Relaxed structures: Ta(110) on TiO2-ended BaTiO3(001) (cubic perovskite structure)

The metal film is strained to fit the substrate, and the learned potential PET-MAD placed it. DFT then relaxed the substrate's upper half and the film's two nearest planes, with the rest of the film rigid.

The substrate's slab alone (9 Ba, 27 O and 9 Ti atoms), relaxed in r2SCAN+rVV10:
45
Lattice="3.9824 3.9824 0 -7.9648 3.9824 0 0 0 30.1455" pbc="T T F"
Ba 0.006 0.007 5.522
O -1.995 1.987 5.5
O 1.987 1.987 5.5
Ba -3.976 3.989 5.522
Ba 0.006 3.989 5.522
O -1.995 5.97 5.5
Ti -1.978 2.006 7.386
O -0.008 1.987 7.413
Ti 2.004 2.006 7.386
O -5.978 3.974 7.413
O -1.995 3.974 7.413
O 1.987 3.974 7.413
O -3.99 5.969 7.413
Ti -1.978 5.988 7.386
O -0.008 5.969 7.413
Ba 0 0 9.457
O -1.991 1.991 9.457
O 1.991 1.991 9.457
Ba -3.982 3.982 9.457
Ba 0 3.982 9.457
O -1.991 5.974 9.457
Ti -2.061 1.923 11.41
Ti 1.923 1.923 11.41
O -3.931 2.017 11.435
O 0.051 2.017 11.435
O -5.945 4.033 11.435
O -1.963 4.033 11.435
O 2.019 4.032 11.435
Ti -2.059 5.904 11.411
O -3.931 6 11.435
O -1.967 2.015 13.446
O -5.949 5.997 13.445
O -1.966 5.997 13.444
Ba -3.997 3.967 13.521
Ba -0.015 3.966 13.521
Ba 3.968 3.969 13.521
Ti -2.064 1.917 15.318
Ti -6.044 5.9 15.317
Ti -2.064 5.899 15.316
O -3.881 2.053 15.442
O 0.099 2.053 15.44
O -5.912 4.083 15.444
O -1.932 4.087 15.444
O 2.051 4.084 15.444
O -3.883 6.037 15.441

The substrate's slab alone (9 Ba, 27 O and 9 Ti atoms), relaxed in r2SCAN+rVV10:
45
Lattice="3.9824 3.9824 0 -7.9648 3.9824 0 0 0 30.1455" pbc="T T F"
Ba 0.006 0.007 5.522
O -1.995 1.987 5.5
O 1.987 1.987 5.5
Ba -3.976 3.989 5.522
Ba 0.006 3.989 5.522
O -1.995 5.97 5.5
Ti -1.978 2.006 7.386
O -0.008 1.987 7.413
Ti 2.004 2.006 7.386
O -5.978 3.974 7.413
O -1.995 3.974 7.413
O 1.987 3.974 7.413
O -3.99 5.969 7.413
Ti -1.978 5.988 7.386
O -0.008 5.969 7.413
Ba 0 0 9.457
O -1.991 1.991 9.457
O 1.991 1.991 9.457
Ba -3.982 3.982 9.457
Ba 0 3.982 9.457
O -1.991 5.974 9.457
Ti -1.984 1.983 11.405
O -0.005 1.992 11.428
O -5.976 3.987 11.428
O -1.993 3.987 11.428
O 1.989 3.987 11.428
Ti -5.966 5.966 11.405
O -3.988 5.975 11.428
Ti -1.984 5.966 11.405
O -0.005 5.975 11.428
O -2.004 2.003 13.434
O 1.979 2.003 13.434
O -2.004 5.985 13.434
Ba -3.972 3.971 13.506
Ba 0.011 3.971 13.506
Ba -3.972 7.953 13.506
Ti -1.914 1.913 15.31
Ti -5.896 5.895 15.31
Ti -1.914 5.895 15.31
O -4.082 2.05 15.435
O -0.1 2.05 15.435
O -6.034 4.081 15.435
O -2.051 4.081 15.435
O 1.931 4.081 15.435
O -4.082 6.033 15.435

The strained film alone (24 Ta atoms), relaxed in r2SCAN+rVV10:
24
Lattice="3.9824 3.9824 0 -7.9648 3.9824 0 0 0 30.1455" pbc="T T F"
Ta -1.843 1.219 17.883
Ta -4.498 2.546 17.883
Ta 0.148 3.21 17.883
Ta -7.153 3.874 17.883
Ta -2.507 4.537 17.883
Ta -5.162 5.865 17.883
Ta 0.481 1.55 20.061
Ta -2.174 2.877 20.061
Ta 2.472 3.541 20.061
Ta -4.829 4.205 20.061
Ta -0.183 4.869 20.061
Ta -2.838 6.196 20.061
Ta -1.841 1.218 22.34
Ta -4.496 2.545 22.34
Ta 0.15 3.209 22.34
Ta -7.151 3.872 22.34
Ta -2.505 4.536 22.34
Ta -5.16 5.864 22.34
Ta 0.482 1.549 24.67
Ta -2.173 2.877 24.67
Ta 2.473 3.541 24.67
Ta -4.828 4.204 24.67
Ta -0.182 4.868 24.67
Ta -2.837 6.195 24.67
